Relaxed structures from a DFT study of one Ta atom on free-standing monolayer 1H-MoS2 with one S vacancy in the upper face

They can include metastable forms and reference structures, such as a clean host or a free molecule. Learned potentials proposed many of the starting structures, and made any amorphous part.

A slab (Mo27S53Ta, net moment 3 μB), relaxed in r2SCAN+rVV10:
81
Lattice="14.2758 8.2421 0 -14.2758 8.2421 0 0 0 17" pbc="T T F"
S -0.001 0.017 6.74
S -1.598 2.855 6.822
S 1.596 2.857 6.82
S -11.039 8.197 6.839
S 11.037 8.197 6.84
S -4.762 2.761 6.944
S 4.76 2.761 6.944
S -9.493 5.482 6.944
S 9.491 5.482 6.944
S -0.001 5.581 6.91
S -1.59 13.743 6.903
S 1.588 13.742 6.903
S -6.339 5.505 6.971
S -3.189 5.518 6.957
S 3.187 5.519 6.956
S 6.337 5.505 6.971
S -7.927 8.251 6.964
S -4.765 8.259 6.98
S -1.596 8.278 6.964
S 1.593 8.279 6.963
S 4.763 8.259 6.98
S 7.925 8.251 6.963
S -6.355 10.992 6.973
S -3.177 11.005 6.965
S -0.002 11.007 6.954
S 3.175 11.005 6.965
S 6.354 10.992 6.973
Mo -1.581 0.956 8.268
Mo 1.579 0.958 8.265
Mo -0.001 3.706 8.409
Mo 0 14.748 8.412
Mo -6.334 3.67 8.524
Mo -3.16 3.659 8.482
Mo 3.158 3.66 8.481
Mo 6.332 3.67 8.524
Mo -7.936 6.418 8.518
Mo -4.76 6.422 8.531
Mo -1.589 6.434 8.502
Mo 1.587 6.434 8.501
Mo 4.758 6.423 8.53
Mo 7.933 6.418 8.518
Mo -9.549 9.165 8.483
Mo -6.358 9.167 8.534
Mo -3.176 9.182 8.53
Mo -0.002 9.183 8.519
Mo 3.174 9.182 8.53
Mo 6.356 9.167 8.533
Mo 9.546 9.165 8.483
Mo -4.765 11.916 8.521
Mo -1.577 11.939 8.501
Mo 1.575 11.939 8.5
Mo 4.763 11.916 8.52
Mo -3.163 14.651 8.455
Mo 3.16 14.65 8.454
S -1.478 2.656 9.999
S 1.478 2.658 9.998
S -0.001 5.49 10.025
S -11.257 8.248 9.968
S 11.252 8.249 9.969
S -1.536 13.84 10.019
S 1.534 13.839 10.019
S -4.727 2.741 10.054
S 4.725 2.741 10.053
S -9.545 5.518 10.053
S -6.348 5.504 10.082
S -3.156 5.481 10.059
S 3.154 5.481 10.059
S 6.346 5.504 10.082
S 9.543 5.518 10.053
S -7.976 8.255 10.067
S -4.763 8.257 10.088
S -1.585 8.257 10.075
S 1.583 8.257 10.074
S 4.76 8.257 10.088
S 7.974 8.255 10.067
S -6.354 11.003 10.083
S -3.16 11.029 10.075
S -0.001 11.03 10.065
S 3.158 11.028 10.074
S 6.352 11.003 10.083
Ta 0.004 0.497 10.26

A slab (Mo27S53Ta, net moment 3 μB), relaxed in r2SCAN+rVV10:
81
Lattice="14.2758 8.2421 0 -14.2758 8.2421 0 0 0 17" pbc="T T F"
S 1.494 3.382 6.645
S -10.6 7.846 6.646
Ta 2.012 1.162 6.945
S 4.727 2.729 7.042
S -1.672 2.8 7.092
S 3.189 5.624 7.147
S -7.811 8.193 7.147
S 11.051 8.242 7.129
S 14.235 8.219 7.08
S 1.589 13.637 7.092
S -1.613 13.692 7.129
S -6.318 5.462 7.213
S -3.205 5.527 7.213
S 6.341 5.508 7.171
S 9.512 5.492 7.188
S -0.083 5.633 7.175
S -4.742 8.239 7.228
S 7.916 8.233 7.213
S -1.613 8.279 7.233
S 1.571 8.283 7.213
S 4.764 8.258 7.228
S 3.183 10.946 7.213
S 6.363 10.948 7.233
S -6.335 10.98 7.171
S -3.188 10.982 7.213
S -0.02 10.969 7.211
S 9.489 10.983 7.211
S 4.837 13.596 7.175
Mo -1.597 0.981 8.605
Mo -0.04 3.696 8.606
Mo 3.095 3.701 8.559
Mo -9.524 9.072 8.559
Mo 0.051 14.612 8.605
Mo 3.181 14.603 8.606
Mo 6.305 3.641 8.671
Mo -3.186 3.672 8.738
Mo -7.915 6.38 8.733
Mo 1.568 6.44 8.733
Mo 11.129 6.426 8.709
Mo 9.518 9.144 8.748
Mo -1.598 11.914 8.748
Mo 1.587 11.889 8.738
Mo -4.771 6.41 8.788
Mo -1.628 6.448 8.778
Mo 4.758 6.409 8.75
Mo 7.927 6.396 8.751
Mo 3.165 9.148 8.788
Mo 6.354 9.136 8.796
Mo -6.346 9.159 8.75
Mo -3.187 9.177 8.795
Mo -0.014 9.167 8.787
Mo -4.774 11.91 8.751
Mo 4.77 11.851 8.778
Mo 7.931 11.89 8.787
Mo 1.249 0.722 9.105
S 4.645 2.682 10.111
S -1.532 2.718 10.223
S 1.522 2.783 10.211
S 3.145 5.431 10.242
S -11.105 8.169 10.21
S -8 8.25 10.242
S 11.213 8.264 10.243
S -1.513 13.821 10.243
S 1.587 13.8 10.223
S 6.326 5.433 10.28
S -6.365 5.49 10.336
S -3.183 5.478 10.336
S -0.022 5.462 10.252
S 9.545 5.511 10.288
S 1.572 8.228 10.336
S 4.754 8.21 10.34
S 7.958 8.209 10.329
S -4.788 8.255 10.34
S -6.408 11.005 10.28
S -3.188 11.03 10.329
S -0.009 11.018 10.318
S 3.152 10.989 10.336
S 9.537 10.968 10.318
S 4.718 13.735 10.252
S -1.602 8.26 10.355
S 6.352 10.967 10.355

A slab (Mo27S53Ta, net moment 1 μB), relaxed in r2SCAN+rVV10:
81
Lattice="14.2758 8.2421 0 -14.2758 8.2421 0 0 0 17" pbc="T T F"
S 1.961 3.007 5.785
Ta 0.946 2.25 7.555
S -1.506 2.733 7.928
S 14.266 8.244 7.895
S -6.361 5.499 8.033
S -3.171 5.507 8.044
S 6.306 5.475 8.044
S 7.91 8.232 8.021
S 11.095 8.251 7.964
S -6.382 10.979 8.047
S -3.184 10.979 8.044
S 3.148 10.977 8.046
S 6.32 10.976 8.029
S 9.51 10.99 8.015
S -4.779 13.722 8.016
S -1.569 13.718 7.99
S 1.568 13.72 8.006
S 4.735 13.744 8.028
S 4.672 2.735 8.065
S 3.111 5.425 8.076
S 0.01 5.474 8.093
S -4.773 8.241 8.054
S -1.593 8.229 8.067
S 1.57 8.224 8.074
S 4.725 8.213 8.052
S -11.182 8.328 8.078
S -7.965 8.251 8.054
S -0.013 10.972 8.052
Mo 11.121 6.42 9.533
Mo 12.715 9.126 9.482
Mo -0.001 14.706 9.512
Mo -3.16 3.647 9.56
Mo 3.08 3.591 9.624
Mo 6.303 3.651 9.607
Mo -7.954 6.407 9.593
Mo -4.771 6.399 9.598
Mo -1.597 6.401 9.632
Mo 1.569 6.392 9.637
Mo 4.727 6.378 9.612
Mo 7.917 6.403 9.58
Mo 6.331 9.143 9.588
Mo -9.551 9.159 9.623
Mo -6.367 9.151 9.607
Mo -3.185 9.157 9.611
Mo -0.014 9.155 9.624
Mo 3.156 9.153 9.614
Mo 9.525 9.152 9.556
Mo -4.776 11.903 9.589
Mo -1.591 11.915 9.59
Mo 1.562 11.912 9.596
Mo 4.739 11.904 9.587
Mo 7.919 11.896 9.573
Mo 3.137 14.663 9.58
Mo -0.034 3.652 9.675
Mo -12.791 9.031 9.707
S -1.6 2.635 11.127
S -6.364 5.477 11.142
S 9.534 5.511 11.115
S 7.943 8.237 11.129
S 11.181 8.232 11.081
S 6.334 10.982 11.135
S 9.524 10.981 11.113
S 4.725 13.734 11.137
S -1.556 13.821 11.102
S 1.522 13.813 11.118
S 1.5 2.646 11.194
S 4.708 2.742 11.176
S -3.189 5.448 11.151
S 3.148 5.434 11.175
S -0.01 5.507 11.215
S 6.335 5.486 11.152
S -11.135 8.201 11.19
S -7.951 8.229 11.164
S -4.776 8.231 11.16
S -1.607 8.244 11.178
S 1.579 8.243 11.181
S 4.75 8.225 11.157
S -6.366 10.991 11.153
S -3.185 11.009 11.153
S -0.018 11.006 11.163
S 3.156 11.004 11.156

A slab (Mo27S53Ta, net moment 3 μB), relaxed in r2SCAN+rVV10:
81
Lattice="14.2758 8.2421 0 -14.2758 8.2421 0 0 0 17" pbc="T T F"
S 0.02 0.093 5.83
S -1.582 13.707 5.938
S -1.598 2.761 5.998
S 1.627 2.779 5.993
S 11.113 8.233 6.035
S -11.075 8.273 6.016
S -3.225 10.975 6.01
S 1.627 13.718 5.985
S -4.755 2.745 6.095
S 4.783 2.77 6.079
S -9.511 5.52 6.095
S -6.341 5.496 6.103
S -3.171 5.5 6.076
S 0.02 5.524 6.054
S 3.202 5.523 6.086
S 6.372 5.523 6.104
S 9.565 5.533 6.083
S -4.767 8.237 6.081
S -7.921 8.253 6.088
S -1.567 8.25 6.069
S 1.599 8.26 6.099
S 4.777 8.266 6.121
S 7.95 8.261 6.11
S -6.345 11.008 6.084
S 0.048 10.973 6.052
S 3.188 11.005 6.106
S 6.353 11.003 6.12
Ta -0.001 14.774 7.395
Mo -1.509 0.906 7.493
Mo 1.553 0.928 7.487
Mo -1.59 11.874 7.521
Mo -3.147 3.657 7.619
Mo 0.013 3.651 7.561
Mo 3.179 3.671 7.616
Mo 6.359 3.683 7.647
Mo -4.748 6.414 7.647
Mo -1.574 6.412 7.623
Mo 1.6 6.417 7.638
Mo -11.136 6.471 7.6
Mo -9.521 9.179 7.625
Mo -6.339 9.172 7.642
Mo -3.168 9.164 7.611
Mo -0.004 9.167 7.641
Mo 9.566 9.155 7.643
Mo -4.737 11.928 7.617
Mo 1.589 11.933 7.634
Mo -3.049 14.656 7.602
Mo -6.328 3.67 7.665
Mo -7.928 6.43 7.655
Mo 4.777 6.425 7.663
Mo 7.974 6.429 7.654
Mo 3.178 9.182 7.669
Mo 6.367 9.173 7.677
Mo 4.756 11.933 7.665
S -1.511 2.67 9.116
S 1.542 2.684 9.114
S 11.291 8.223 9.128
S -11.21 8.291 9.127
S -3.149 11.022 9.145
S -4.71 2.743 9.201
S 4.754 2.761 9.187
S -6.334 5.511 9.212
S -3.145 5.482 9.186
S 0.008 5.46 9.159
S 3.174 5.485 9.197
S 6.38 5.509 9.212
S -9.554 5.552 9.188
S -1.593 8.239 9.18
S 1.581 8.243 9.202
S -7.941 8.268 9.199
S -4.742 8.259 9.191
S 4.769 8.256 9.226
S 7.987 8.251 9.219
S -6.321 11.015 9.19
S 0.009 11.046 9.235
S 3.163 11.029 9.216
S 6.354 11.015 9.224
S -4.653 13.762 9.169
S 1.496 13.834 9.225
Mo -0.827 13.332 9.559
S -1.978 14.081 11.17

A slab (Mo27S53Ta, net moment 3 μB), relaxed in r2SCAN+rVV10:
81
Lattice="14.2758 8.2421 0 -14.2758 8.2421 0 0 0 17" pbc="T T F"
S 13.669 8.586 5.927
Ta 0.818 16.004 7.345
S -11.087 8.242 7.81
S 1.587 13.711 7.81
S -1.562 2.705 7.898
S 1.607 2.774 7.888
S 4.773 2.773 7.943
S 0.002 5.502 7.937
S -7.916 8.239 7.942
S 11.144 8.23 7.897
S -0.023 10.952 7.943
S 3.175 10.966 7.942
S 9.532 10.973 7.949
S -4.771 13.719 7.936
S -1.606 13.693 7.888
S 4.765 13.725 7.928
S -6.337 5.479 7.958
S -3.164 5.465 7.953
S 3.183 5.5 7.954
S 6.349 5.495 7.959
S -4.753 8.218 7.964
S -1.591 8.226 7.96
S 1.592 8.231 7.957
S 4.775 8.237 7.964
S 7.954 8.238 7.953
S -6.339 10.978 7.957
S -3.178 10.965 7.955
S 6.355 10.978 7.958
Mo 12.864 9.048 9.341
Mo 1.56 0.992 9.426
Mo -0.088 14.627 9.426
Mo 3.147 14.659 9.443
Mo -3.141 3.614 9.493
Mo 0.016 3.635 9.456
Mo 3.174 3.664 9.503
Mo -7.943 6.406 9.496
Mo -4.75 6.383 9.517
Mo -1.583 6.389 9.507
Mo 1.591 6.4 9.509
Mo 4.765 6.407 9.519
Mo 7.944 6.406 9.507
Mo -6.345 9.144 9.511
Mo -3.173 9.142 9.519
Mo -0.001 9.142 9.51
Mo 9.568 9.143 9.493
Mo -9.527 9.172 9.467
Mo 3.177 9.153 9.511
Mo 6.365 9.152 9.517
Mo -7.925 11.901 9.51
Mo -4.754 11.895 9.509
Mo -1.593 11.892 9.503
Mo 1.562 11.895 9.467
Mo 4.749 11.905 9.496
Mo 7.943 11.89 9.513
Mo -3.148 14.641 9.455
S -1.5 2.575 10.972
S -0.002 5.453 11.044
S -7.965 8.245 11.048
S 11.288 8.242 10.972
S -11.186 8.25 10.98
S 3.146 11.006 11.048
S -4.73 13.747 11.044
S 1.531 13.793 10.98
S 4.714 13.754 11.031
S 1.535 2.729 11.061
S -3.15 5.442 11.063
S -6.354 5.484 11.064
S 3.172 5.485 11.071
S 6.358 5.49 11.07
S -4.761 8.219 11.073
S -1.583 8.22 11.07
S 1.589 8.231 11.068
S 4.77 8.244 11.073
S 7.98 8.237 11.063
S -9.523 10.968 11.051
S -6.341 10.98 11.068
S -3.171 10.982 11.071
S 0.008 10.993 11.052
S 6.342 10.991 11.064
S 9.553 10.96 11.058
S -1.604 13.779 11.061

A slab (Mo27S53Ta, net moment 5 μB), relaxed in r2SCAN+rVV10:
81
Lattice="14.2758 8.2421 0 -14.2758 8.2421 0 0 0 17" pbc="T T F"
S -0.44 16.153 6.435
S 1.693 3.264 6.62
S -1.568 2.739 6.872
S 10.911 8.21 6.908
S -1.714 13.598 6.942
S -0.003 5.711 6.979
S 9.483 11.002 7.046
S -6.346 5.509 7.139
S -3.166 5.529 7.052
S 6.314 5.515 7.13
S 9.423 5.456 7.051
S 3.235 5.616 7.104
S -4.752 8.245 7.119
S -1.573 8.316 7.115
S 1.614 8.336 7.145
S 7.858 8.25 7.1
S -9.463 10.955 7.112
S -6.359 10.974 7.128
S -3.203 10.965 7.099
S 0.042 11.026 7.14
S 1.673 13.763 7.15
S -9.491 5.51 7.201
S -7.944 8.239 7.186
S 4.74 8.301 7.168
S 3.163 11.045 7.205
S 6.331 11.004 7.158
Ta 0.884 1.243 7.479
S -11.305 8.304 7.591
Mo 12.604 8.995 8.327
Mo 0.021 3.819 8.392
Mo -0.154 14.671 8.418
Mo -3.136 3.636 8.531
Mo 11.051 6.398 8.525
Mo 3.22 3.693 8.56
Mo -1.572 6.447 8.619
Mo 1.587 6.466 8.641
Mo 9.499 9.155 8.594
Mo -1.61 11.899 8.632
Mo -6.314 3.662 8.671
Mo 6.342 3.679 8.684
Mo -7.893 6.406 8.748
Mo -4.723 6.405 8.66
Mo 7.914 6.42 8.657
Mo 4.761 6.46 8.707
Mo -6.315 9.15 8.698
Mo -3.172 9.169 8.678
Mo 0.008 9.205 8.7
Mo 3.171 9.207 8.745
Mo 6.344 9.173 8.711
Mo -4.773 11.907 8.655
Mo 1.563 11.983 8.727
Mo -9.435 9.216 8.797
Mo 4.788 11.919 8.751
Mo -10.97 6.354 8.87
Mo -12.941 8.2 9.583
S 1.487 2.432 9.711
S -1.465 2.61 9.923
S 0.007 5.455 10.138
S 11.186 8.224 10.072
S -1.614 13.822 10.083
S -4.664 2.736 10.153
S 4.726 2.825 10.247
S -3.11 5.423 10.153
S -6.262 5.476 10.248
S 3.14 5.468 10.186
S 6.356 5.516 10.242
S 9.535 5.521 10.173
S -4.718 8.223 10.24
S -1.583 8.242 10.225
S 7.974 8.249 10.217
S -6.333 11.007 10.235
S -3.179 11.014 10.219
S -7.833 8.259 10.302
S 1.572 8.252 10.259
S 4.763 8.269 10.289
S -0.033 11.049 10.251
S 6.407 10.987 10.271
S 3.147 11.052 10.298
S 1.426 14.003 10.265
S -9.394 5.43 10.37
S -10.777 8.133 10.565

A slab (Mo27S53Ta, net moment 3 μB), relaxed in r2SCAN+rVV10:
81
Lattice="14.2758 8.2421 0 -14.2758 8.2421 0 0 0 17" pbc="T T F"
S -0.011 15.95 5.785
Ta 0.002 0.756 7.541
S -1.558 2.674 7.994
S 1.558 2.675 7.998
S -1.539 13.82 8.049
S 1.537 13.82 8.049
S -9.521 5.501 8.073
S -6.348 5.5 8.077
S -3.176 5.481 8.072
S -0.001 5.48 8.067
S 3.174 5.482 8.073
S 6.346 5.5 8.078
S 9.519 5.501 8.073
S -7.937 8.25 8.082
S -1.585 8.249 8.071
S 1.583 8.249 8.072
S 7.935 8.25 8.083
S -11.129 8.257 8.075
S -4.753 8.253 8.078
S 4.751 8.253 8.079
S 11.124 8.258 8.074
S -9.505 10.98 8.082
S -6.341 10.994 8.08
S -3.155 11.019 8.073
S -0.001 11.02 8.069
S 3.153 11.019 8.073
S 6.339 10.993 8.08
S 9.502 10.979 8.081
Mo -3.171 3.633 9.619
Mo -0.001 3.623 9.608
Mo 3.169 3.633 9.62
Mo -6.347 3.668 9.634
Mo 6.345 3.668 9.634
Mo -11.123 6.432 9.613
Mo -7.935 6.416 9.635
Mo -4.754 6.411 9.628
Mo -1.585 6.399 9.62
Mo 1.583 6.399 9.62
Mo 4.752 6.411 9.629
Mo 7.932 6.416 9.635
Mo 11.121 6.432 9.613
Mo -9.519 9.162 9.649
Mo -6.343 9.161 9.635
Mo -3.163 9.176 9.628
Mo -0.001 9.174 9.624
Mo 3.16 9.176 9.629
Mo 6.341 9.161 9.636
Mo 9.517 9.162 9.649
Mo -4.751 11.917 9.629
Mo 4.749 11.917 9.629
Mo -1.565 11.958 9.621
Mo 1.562 11.958 9.621
Mo -0.001 14.856 9.55
Mo -12.68 9.113 9.668
Mo 12.677 9.113 9.665
S -1.512 13.862 11.143
S 1.509 13.862 11.143
S -1.552 2.706 11.18
S 1.55 2.707 11.182
S -4.75 2.757 11.191
S 4.749 2.756 11.192
S -6.344 5.502 11.188
S -3.167 5.47 11.174
S -0.001 5.464 11.165
S 3.165 5.471 11.175
S 6.342 5.502 11.189
S -11.121 8.201 11.215
S -7.927 8.243 11.196
S -4.746 8.249 11.184
S -1.581 8.243 11.177
S 1.579 8.243 11.177
S 4.743 8.249 11.185
S 7.925 8.243 11.197
S 11.119 8.201 11.214
S -6.337 10.997 11.188
S -3.148 11.025 11.18
S -0.001 11.023 11.177
S 3.146 11.025 11.18
S 6.335 10.998 11.188
S -4.74 13.746 11.179
S 4.738 13.746 11.179

A slab (Mo27S53Ta, net moment 3 μB), relaxed in r2SCAN+rVV10:
81
Lattice="14.2758 8.2421 0 -14.2758 8.2421 0 0 0 17" pbc="T T F"
S -0.096 0.565 6.413
S 1.901 13.386 6.685
S 1.635 2.965 6.833
S -11.203 8.204 6.83
S -1.663 2.941 6.868
S 4.907 13.617 6.932
S 4.753 2.761 6.98
S -3.204 5.539 7.034
S -0.009 5.622 6.983
S 3.198 5.569 7.038
S -7.951 8.213 6.989
S -6.317 5.442 7.056
S 6.344 5.5 7.088
S 11.088 8.143 7.099
S -4.786 8.24 7.053
S 4.803 8.238 7.116
S 7.979 8.225 7.147
S -1.611 8.277 7.067
S 1.597 8.277 7.081
S 3.228 10.882 7.071
S 6.394 10.919 7.097
S 9.514 10.923 7.087
S -6.358 10.981 7.067
S -3.173 11.02 7.14
S -0.064 10.978 7.095
S -4.772 13.699 7.124
S -1.386 13.897 7.533
Mo 0.668 15.196 7.453
Mo -1.486 1.079 8.346
Mo 1.439 1.137 8.271
Mo 3.253 14.534 8.352
Mo -0.004 3.744 8.455
Mo 3.155 3.693 8.53
Mo -9.604 9.135 8.471
Mo -3.179 3.691 8.567
Mo -7.94 6.377 8.561
Mo -4.776 6.408 8.61
Mo -1.603 6.434 8.59
Mo 1.582 6.433 8.596
Mo 4.758 6.407 8.648
Mo -6.402 9.13 8.59
Mo -3.217 9.137 8.635
Mo -0.014 9.153 8.644
Mo 1.585 11.827 8.559
Mo -7.973 11.876 8.599
Mo 4.793 11.874 8.605
Mo 7.953 11.872 8.645
Mo 7.914 6.375 8.681
Mo 3.197 9.131 8.663
Mo 6.38 9.133 8.693
Mo 9.595 9.124 8.673
Mo -4.812 11.873 8.68
Mo -1.6 11.834 8.768
Mo -3.295 14.543 8.795
Ta -0.67 15.218 9.537
S 1.426 13.9 9.784
S -11.343 8.223 9.856
S 1.504 2.728 10.02
S -1.506 2.754 10.025
S -0.012 5.485 10.11
S -8.06 8.226 10.086
S -9.601 10.913 10.085
S 4.705 13.756 10.096
S -4.696 2.74 10.189
S 6.296 5.437 10.201
S -6.368 5.495 10.162
S -3.173 5.494 10.152
S 3.141 5.463 10.153
S -4.828 8.22 10.17
S -1.614 8.222 10.182
S 1.578 8.22 10.195
S 4.772 8.217 10.235
S 7.995 8.221 10.24
S 11.476 8.247 10.186
S -6.434 10.926 10.179
S -3.249 10.888 10.24
S 0.048 10.958 10.226
S 3.173 11.007 10.167
S 6.358 10.99 10.213
S 9.382 5.421 10.299
S -1.907 13.471 10.587

A slab (Mo27S53Ta, net moment 3 μB), relaxed in r2SCAN+rVV10:
81
Lattice="14.2758 8.2421 0 -14.2758 8.2421 0 0 0 17" pbc="T T F"
S -0.008 0.128 6.835
S -1.614 2.935 6.815
S 1.587 2.998 6.77
S 9.224 5.34 6.942
S -0.022 5.672 6.913
S -1.921 13.598 6.881
S 5.008 13.58 6.939
S 1.854 13.664 6.906
S -6.27 5.431 7.029
S -3.188 5.548 6.98
S 6.234 5.451 7.02
S 3.16 5.585 6.964
S -11.136 8.162 6.996
S -7.976 8.182 7.028
S -4.821 8.224 7.019
S 7.966 8.186 7.05
S -1.626 8.324 6.983
S 1.588 8.337 6.981
S 4.79 8.253 7.022
S -9.571 10.94 6.991
S -6.471 10.897 7.025
S -3.294 10.948 7.024
S 6.445 10.899 7.034
S 9.559 10.914 7.022
S 3.241 10.981 7.022
S -0.029 11.072 6.997
S 11.165 8.142 7.055
Mo 1.5 1.31 8.349
Mo -1.454 1.249 8.409
Mo -0.013 3.828 8.429
Mo -3.138 3.705 8.523
Mo 3.126 3.732 8.494
Mo -1.598 6.487 8.519
Mo 1.563 6.497 8.512
Mo -9.587 9.113 8.55
Mo -0.021 9.228 8.537
Mo 1.616 11.905 8.545
Mo 3.535 14.393 8.546
Ta -1.236 15.119 8.529
Mo 1.277 15.327 8.457
Mo 6.237 3.61 8.578
Mo -7.85 6.334 8.59
Mo 7.803 6.33 8.594
Mo -4.741 6.403 8.576
Mo 4.706 6.426 8.569
Mo -6.423 9.094 8.593
Mo -3.242 9.146 8.567
Mo 6.395 9.103 8.603
Mo 9.59 9.091 8.584
Mo 3.197 9.172 8.565
Mo -4.929 11.823 8.588
Mo 4.889 11.833 8.588
Mo 8.01 11.841 8.594
Mo -1.688 11.867 8.556
Mo -3.596 14.391 8.564
S -11.394 8.208 9.979
S 11.406 8.186 10.007
S -4.654 2.69 10.122
S 4.63 2.705 10.098
S -1.491 2.875 10.077
S 1.492 2.884 10.052
S 6.211 5.445 10.146
S -3.132 5.518 10.101
S 3.103 5.532 10.089
S -0.013 5.591 10.055
S -8.02 8.189 10.136
S -4.799 8.218 10.144
S 4.756 8.239 10.142
S 7.988 8.181 10.149
S -1.599 8.29 10.097
S 1.564 8.298 10.093
S -3.266 10.943 10.118
S -0.021 11.049 10.092
S 3.203 10.984 10.111
S 1.731 13.702 10.121
S 9.254 5.35 10.23
S -6.259 5.44 10.151
S -6.482 10.904 10.155
S 6.441 10.909 10.164
S -1.856 13.598 10.223
S 4.96 13.602 10.219

A slab (Mo27S53Ta, net moment 3 μB), relaxed in r2SCAN+rVV10:
81
Lattice="14.2758 8.2421 0 -14.2758 8.2421 0 0 0 17" pbc="T T F"
S -2.196 13.2 6.501
S 11.262 8.148 6.944
S 0.229 0.385 6.998
S -4.736 2.74 7.147
S -1.571 2.866 7.077
S 1.68 2.962 7.132
S 9.215 5.343 7.056
S 7.916 8.208 7.143
S 0.033 10.924 7.117
S -9.479 5.481 7.207
S -6.338 5.483 7.239
S -3.186 5.506 7.225
S 6.249 5.454 7.241
S 0.003 5.563 7.212
S 3.179 5.558 7.245
S -1.628 8.216 7.223
S 1.589 8.248 7.212
S 4.752 8.248 7.21
S -3.331 10.785 7.166
S 3.159 11.016 7.208
S 6.348 10.985 7.193
S -7.96 8.228 7.298
S -4.822 8.185 7.271
S -11.023 8.259 7.261
S -6.456 10.894 7.255
S -9.531 10.977 7.297
S 1.398 13.884 7.408
Ta -0.954 14.895 7.445
Mo -1.439 1.055 8.536
Mo -1.65 11.815 8.526
Mo -3.414 14.473 8.453
Mo 9.587 9.101 8.617
Mo 1.666 1.18 8.703
Mo -3.142 3.637 8.725
Mo 0.02 3.71 8.725
Mo 7.873 6.377 8.73
Mo 6.367 9.149 8.733
Mo -0.023 9.158 8.743
Mo -4.848 11.846 8.727
Mo 7.958 11.864 8.743
Mo 6.309 3.646 8.837
Mo 3.184 3.75 8.818
Mo -7.922 6.37 8.817
Mo -4.763 6.369 8.815
Mo -1.596 6.409 8.785
Mo 1.582 6.45 8.792
Mo 4.742 6.446 8.805
Mo -3.222 9.096 8.801
Mo 3.174 9.178 8.764
Mo 1.537 11.874 8.765
Mo 4.769 11.903 8.769
Mo 3.273 14.584 8.821
Mo -6.38 9.108 8.853
Mo -9.532 9.151 8.863
Mo 0.714 15.383 9.269
S -1.417 13.934 9.643
S 11.255 8.121 10.016
S 8.024 8.241 10.234
S 9.572 10.872 10.239
S -3.156 11.027 10.236
S -0.1 11.031 10.236
S -1.519 2.667 10.263
S -3.154 5.428 10.336
S -0.008 5.504 10.329
S -11.275 8.217 10.343
S -1.585 8.239 10.34
S 1.569 8.29 10.326
S 4.782 8.291 10.327
S 3.151 10.989 10.313
S 6.375 10.957 10.302
S -4.766 13.706 10.253
S 1.564 2.843 10.357
S 4.729 2.763 10.406
S -6.325 5.413 10.353
S 6.335 5.519 10.356
S 3.163 5.57 10.379
S -7.96 8.192 10.413
S -4.769 8.193 10.395
S -6.357 10.97 10.374
S 4.814 13.683 10.383
S 1.713 13.641 10.499

A slab (Mo27S53Ta, net moment 3 μB), relaxed in r2SCAN+rVV10:
81
Lattice="14.2758 8.2421 0 -14.2758 8.2421 0 0 0 17" pbc="T T F"
S -1.629 13.28 5.782
Ta -1.472 14.524 7.559
S 11.157 8.165 7.928
S -0.006 16.479 7.9
S -1.598 2.737 7.967
S 1.611 2.729 7.993
S -6.346 5.509 8.031
S -3.174 5.505 8.024
S 0.003 5.506 8.019
S 3.175 5.497 8.048
S 7.92 8.221 8.047
S -11.098 8.253 8.009
S -7.933 8.257 8.049
S -1.589 8.273 8.048
S 6.332 10.988 8.035
S 9.513 10.981 8.017
S 4.74 13.74 8.031
S 4.767 2.754 8.055
S 6.353 5.493 8.071
S 4.752 8.242 8.057
S -4.75 8.273 8.055
S 1.576 8.266 8.051
S -6.337 10.999 8.077
S 3.146 11.001 8.058
S -3.142 11.064 8.081
S -0.033 11.058 8.069
S -4.737 13.725 8.096
S 1.468 13.747 8.082
Mo -1.547 0.896 9.484
Mo 0 3.629 9.536
Mo -12.735 9.119 9.515
Mo -3.163 3.646 9.558
Mo 3.161 3.649 9.593
Mo -6.344 3.665 9.575
Mo 6.34 3.663 9.627
Mo -7.94 6.415 9.589
Mo -4.753 6.417 9.59
Mo -1.587 6.413 9.583
Mo 1.579 6.413 9.592
Mo 4.753 6.409 9.615
Mo 7.934 6.412 9.635
Mo 9.537 9.141 9.562
Mo -9.535 9.162 9.599
Mo -6.349 9.161 9.617
Mo -3.16 9.188 9.616
Mo -0.011 9.187 9.611
Mo 3.167 9.168 9.611
Mo 6.349 9.161 9.601
Mo -4.752 11.916 9.64
Mo 1.568 11.921 9.628
Mo 4.75 11.914 9.596
Mo -1.569 12.008 9.629
Mo 3.145 14.665 9.582
Mo 11.094 6.433 9.677
Mo 0.06 14.793 9.713
S -1.54 2.672 11.084
S 1.528 2.666 11.106
S -9.532 5.512 11.139
S -6.344 5.494 11.137
S -3.163 5.473 11.132
S -0.006 5.458 11.119
S -11.201 8.246 11.121
S 11.193 8.297 11.129
S 6.35 11.002 11.144
S 9.527 10.974 11.115
S 4.735 2.741 11.166
S 3.149 5.482 11.156
S 6.332 5.499 11.182
S 9.501 5.484 11.218
S -7.952 8.235 11.159
S -4.749 8.245 11.161
S -1.584 8.241 11.155
S 1.574 8.246 11.157
S 4.76 8.249 11.163
S 7.963 8.267 11.153
S -6.349 10.982 11.184
S -3.133 11.028 11.179
S -0.022 11.022 11.181
S 3.174 11 11.168
S 1.606 13.773 11.195
S -1.542 13.851 11.197
